Relaxed structures from a DFT study of SiCl(CH3)2 adsorbed on Co(0001)

They can include metastable forms and reference structures, such as a clean host or a free molecule. Learned potentials proposed many of the starting structures, and made any amorphous part.

A slab (C2ClCo64H6Si, net moment 103.5 μB), relaxed in rev-vdW-DF2 with the first 32 atoms held:
74
Lattice="9.913 0 0 -4.9565 8.5849 0 0 0 22.5" pbc="T T F"
Co 0 1.431 6
Co 2.478 1.431 6
Co 4.957 1.431 6
Co 7.435 1.431 6
Co -1.239 3.577 6
Co 1.239 3.577 6
Co 3.717 3.577 6
Co 6.196 3.577 6
Co -2.478 5.723 6
Co 0 5.723 6
Co 2.478 5.723 6
Co 4.957 5.723 6
Co -3.717 7.87 6
Co -1.239 7.87 6
Co 1.239 7.87 6
Co 3.717 7.87 6
Co 1.239 0.715 8.001
Co 3.717 0.715 8.001
Co 6.196 0.715 8.001
Co 8.674 0.715 8.001
Co 0 2.862 8.001
Co 2.478 2.862 8.001
Co 4.957 2.862 8.001
Co 7.435 2.862 8.001
Co -1.239 5.008 8.001
Co 1.239 5.008 8.001
Co 3.717 5.008 8.001
Co 6.196 5.008 8.001
Co -2.478 7.154 8.001
Co 0 7.154 8.001
Co 2.478 7.154 8.001
Co 4.957 7.154 8.001
Co 0.007 1.427 10.037
Co 2.486 1.427 10.04
Co 4.966 1.427 10.042
Co 7.444 1.425 10.039
Co -1.231 3.572 10.037
Co 1.248 3.572 10.038
Co 3.728 3.575 10.024
Co 6.203 3.571 10.033
Co -2.469 5.718 10.037
Co 0.007 5.717 10.039
Co 2.488 5.717 10.029
Co -1.232 7.867 10.039
Co 1.25 7.869 10.039
Co 4.958 5.734 10.053
Co -3.722 7.86 10.057
Co 3.737 7.857 10.058
Co 1.255 0.734 11.971
Co 3.727 0.718 11.982
Co 6.2 0.717 11.982
Co 8.671 0.728 11.973
Co 0.007 2.865 11.977
Co 2.491 2.871 11.981
Co 4.958 2.862 11.974
Co 7.441 2.86 11.977
Co -1.229 5.001 11.981
Co 1.245 5 11.978
Co 3.705 5 11.995
Co 6.206 4.988 11.964
Co 2.467 7.145 11.97
Co -2.451 7.152 11.974
Co 0.005 7.153 11.976
Co 4.976 7.158 12.079
Si 3.776 5.53 14.18
Cl 5.216 7.233 14.468
H 1.913 7.16 14.676
H 5.575 3.941 14.915
H 1.478 5.493 15.117
C 2.298 6.23 15.123
H 3.947 3.33 15.299
C 4.581 4.231 15.287
H 2.587 6.435 16.167
H 4.678 4.614 16.316

A slab (C2ClCo64H6Si, net moment 103.5 μB), relaxed in rev-vdW-DF2 with the first 32 atoms held:
74
Lattice="9.913 0 0 -4.9565 8.5849 0 0 0 22.5" pbc="T T F"
Co 0 1.431 6
Co 2.478 1.431 6
Co 4.957 1.431 6
Co 7.435 1.431 6
Co -1.239 3.577 6
Co 1.239 3.577 6
Co 3.717 3.577 6
Co 6.196 3.577 6
Co -2.478 5.723 6
Co 0 5.723 6
Co 2.478 5.723 6
Co 4.957 5.723 6
Co -3.717 7.87 6
Co -1.239 7.87 6
Co 1.239 7.87 6
Co 3.717 7.87 6
Co 1.239 0.715 8.001
Co 3.717 0.715 8.001
Co 6.196 0.715 8.001
Co 8.674 0.715 8.001
Co 0 2.862 8.001
Co 2.478 2.862 8.001
Co 4.957 2.862 8.001
Co 7.435 2.862 8.001
Co -1.239 5.008 8.001
Co 1.239 5.008 8.001
Co 3.717 5.008 8.001
Co 6.196 5.008 8.001
Co -2.478 7.154 8.001
Co 0 7.154 8.001
Co 2.478 7.154 8.001
Co 4.957 7.154 8.001
Co 0.005 1.428 10.024
Co 2.486 1.427 10.042
Co -1.23 3.572 10.034
Co 1.246 3.574 10.042
Co 3.724 3.571 10.04
Co 6.203 3.574 10.038
Co -2.471 5.719 10.037
Co 0.008 5.72 10.037
Co 2.481 5.719 10.038
Co 4.966 5.719 10.038
Co -3.708 7.866 10.038
Co -1.232 7.864 10.036
Co 3.726 7.867 10.029
Co 4.974 1.419 10.058
Co 7.434 1.413 10.051
Co 1.248 7.879 10.056
Co 1.23 0.714 11.982
Co 3.698 0.711 11.972
Co 8.694 0.699 11.994
Co 0.003 2.854 11.974
Co 2.477 2.859 11.984
Co 4.949 2.877 11.975
Co 7.452 2.87 11.965
Co -1.236 5.005 11.976
Co 1.24 5.002 11.98
Co 3.721 5.005 11.976
Co 6.202 5.01 11.98
Co -2.478 7.149 11.978
Co -0.003 7.138 11.97
Co 2.497 7.141 11.97
Co 4.966 7.153 11.979
Co 6.189 0.723 12.077
Si 8.233 0.495 14.184
Cl 6.036 0.893 14.465
H 2.787 6.655 14.687
H -1.197 2.846 14.92
H 4.454 7.103 15.116
C 3.408 7.45 15.129
H 0.142 1.737 15.305
C -0.956 1.839 15.293
H 3.094 7.601 16.175
H 8.577 1.733 16.321

A slab (C2ClCo64H6Si, net moment 103.5 μB), relaxed in rev-vdW-DF2 with the first 32 atoms held:
74
Lattice="9.913 0 0 -4.9565 8.5849 0 0 0 22.5" pbc="T T F"
Co 0 1.431 6
Co 2.478 1.431 6
Co 4.957 1.431 6
Co 7.435 1.431 6
Co -1.239 3.577 6
Co 1.239 3.577 6
Co 3.717 3.577 6
Co 6.196 3.577 6
Co -2.478 5.723 6
Co 0 5.723 6
Co 2.478 5.723 6
Co 4.957 5.723 6
Co -3.717 7.87 6
Co -1.239 7.87 6
Co 1.239 7.87 6
Co 3.717 7.87 6
Co 1.239 0.715 8.001
Co 3.717 0.715 8.001
Co 6.196 0.715 8.001
Co 8.674 0.715 8.001
Co 0 2.862 8.001
Co 2.478 2.862 8.001
Co 4.957 2.862 8.001
Co 7.435 2.862 8.001
Co -1.239 5.008 8.001
Co 1.239 5.008 8.001
Co 3.717 5.008 8.001
Co 6.196 5.008 8.001
Co -2.478 7.154 8.001
Co 0 7.154 8.001
Co 2.478 7.154 8.001
Co 4.957 7.154 8.001
Co 0.009 1.428 10.036
Co 7.441 1.426 10.037
Co -1.232 3.572 10.042
Co 1.247 3.569 10.024
Co 3.723 3.573 10.028
Co 6.205 3.569 10.037
Co -2.469 5.72 10.039
Co 0.008 5.718 10.041
Co 2.485 5.719 10.039
Co 4.963 5.721 10.039
Co -3.711 7.865 10.039
Co 1.249 7.865 10.037
Co 3.725 7.865 10.038
Co 2.502 1.425 10.054
Co 4.953 1.42 10.056
Co -1.229 7.879 10.057
Co 1.228 0.717 11.968
Co 6.218 0.712 11.972
Co 8.68 0.712 11.977
Co 0.009 2.86 11.976
Co 2.486 2.878 11.993
Co 4.963 2.875 11.967
Co 7.443 2.857 11.98
Co -1.232 4.999 11.982
Co 1.25 4.993 11.982
Co 3.719 5.007 11.979
Co 6.202 5.004 11.976
Co -2.482 7.133 11.974
Co 0.02 7.131 11.972
Co 2.488 7.147 11.979
Co 4.957 7.15 11.981
Co 3.719 0.699 12.077
Si 2.871 2.579 14.186
Cl 3.652 0.487 14.466
H 5.206 3.393 14.69
H 0.603 1.793 14.918
C 4.206 3.522 15.132
H 3.972 4.6 15.119
C 1.343 2.516 15.291
H 0.869 3.51 15.302
H 4.236 3.177 16.179
H 1.626 2.245 16.321

A slab (C2ClCo64H6Si, net moment 103.5 μB), relaxed in rev-vdW-DF2 with the first 32 atoms held:
74
Lattice="9.913 0 0 -4.9565 8.5849 0 0 0 22.5" pbc="T T F"
Co 0 1.431 6
Co 2.478 1.431 6
Co 4.957 1.431 6
Co 7.435 1.431 6
Co -1.239 3.577 6
Co 1.239 3.577 6
Co 3.717 3.577 6
Co 6.196 3.577 6
Co -2.478 5.723 6
Co 0 5.723 6
Co 2.478 5.723 6
Co 4.957 5.723 6
Co -3.717 7.87 6
Co -1.239 7.87 6
Co 1.239 7.87 6
Co 3.717 7.87 6
Co 1.239 0.715 8.001
Co 3.717 0.715 8.001
Co 6.196 0.715 8.001
Co 8.674 0.715 8.001
Co 0 2.862 8.001
Co 2.478 2.862 8.001
Co 4.957 2.862 8.001
Co 7.435 2.862 8.001
Co -1.239 5.008 8.001
Co 1.239 5.008 8.001
Co 3.717 5.008 8.001
Co 6.196 5.008 8.001
Co -2.478 7.154 8.001
Co 0 7.154 8.001
Co 2.478 7.154 8.001
Co 4.957 7.154 8.001
Co 0.009 1.428 10.035
Co 7.441 1.425 10.037
Co -1.232 3.571 10.043
Co 1.247 3.569 10.024
Co 3.721 3.572 10.028
Co 6.205 3.569 10.037
Co -2.469 5.72 10.039
Co 0.008 5.718 10.041
Co 2.485 5.719 10.038
Co 4.963 5.721 10.039
Co -3.711 7.865 10.039
Co 1.249 7.865 10.037
Co 3.725 7.865 10.038
Co 2.502 1.425 10.054
Co 4.952 1.419 10.055
Co -1.229 7.878 10.057
Co 1.228 0.716 11.968
Co 6.218 0.712 11.971
Co 8.68 0.711 11.976
Co 0.009 2.861 11.976
Co 2.484 2.875 11.995
Co 4.963 2.875 11.966
Co 7.442 2.858 11.981
Co -1.233 4.999 11.982
Co 1.249 4.992 11.982
Co 3.718 5.006 11.979
Co 6.202 5.004 11.976
Co -2.483 7.133 11.974
Co 0.019 7.13 11.971
Co 2.488 7.147 11.979
Co 4.957 7.149 11.981
Co 3.72 0.699 12.077
Si 2.826 2.539 14.19
Cl 3.711 0.487 14.463
H 5.107 3.466 14.731
H 0.604 1.605 14.891
H 3.807 4.606 15.15
C 4.096 3.542 15.162
C 1.29 2.374 15.273
H 0.751 3.336 15.279
H 4.13 3.194 16.207
H 1.577 2.121 16.307

A slab (C2ClCo64H6Si, net moment 103.5 μB), relaxed in rev-vdW-DF2 with the first 32 atoms held:
74
Lattice="9.913 0 0 -4.9565 8.5849 0 0 0 22.5" pbc="T T F"
Co 0 1.431 6
Co 2.478 1.431 6
Co 4.957 1.431 6
Co 7.435 1.431 6
Co -1.239 3.577 6
Co 1.239 3.577 6
Co 3.717 3.577 6
Co 6.196 3.577 6
Co -2.478 5.723 6
Co 0 5.723 6
Co 2.478 5.723 6
Co 4.957 5.723 6
Co -3.717 7.87 6
Co -1.239 7.87 6
Co 1.239 7.87 6
Co 3.717 7.87 6
Co 1.239 0.715 8.001
Co 3.717 0.715 8.001
Co 6.196 0.715 8.001
Co 8.674 0.715 8.001
Co 0 2.862 8.001
Co 2.478 2.862 8.001
Co 4.957 2.862 8.001
Co 7.435 2.862 8.001
Co -1.239 5.008 8.001
Co 1.239 5.008 8.001
Co 3.717 5.008 8.001
Co 6.196 5.008 8.001
Co -2.478 7.154 8.001
Co 0 7.154 8.001
Co 2.478 7.154 8.001
Co 4.957 7.154 8.001
Co 0.006 1.429 10.032
Co 7.441 1.427 10.031
Co -1.236 3.575 10.035
Co 1.24 3.576 10.01
Co 3.729 3.578 10.026
Co 6.2 3.57 10.037
Co -2.473 5.728 10.044
Co 0.008 5.728 10.044
Co 2.486 5.72 10.035
Co 4.961 5.725 10.036
Co -3.704 7.865 10.044
Co 1.241 7.864 10.036
Co 3.725 7.869 10.032
Co 2.502 1.422 10.057
Co 4.947 1.419 10.063
Co -1.232 7.868 10.069
Co 1.225 0.733 11.97
Co 6.228 0.722 11.963
Co 8.681 0.713 11.972
Co 0.009 2.861 11.969
Co 2.467 2.904 11.96
Co 4.958 2.865 11.987
Co 7.438 2.856 11.972
Co -1.234 4.975 11.964
Co 1.252 4.995 11.968
Co 3.72 5.011 11.982
Co 6.194 5.003 11.964
Co -2.512 7.131 12.029
Co 0.05 7.133 12.019
Co 2.494 7.149 11.967
Co 4.955 7.153 11.973
Co 3.718 0.746 12.142
Si 3.19 2.237 13.946
Cl -1.191 7.702 13.866
H 5.48 3.251 14.484
H 1.118 1.024 14.748
C 4.617 2.847 15.036
C 1.897 1.655 15.203
H 1.403 2.549 15.619
H 4.967 2.009 15.662
H 4.234 3.641 15.7
H 2.373 1.105 16.03
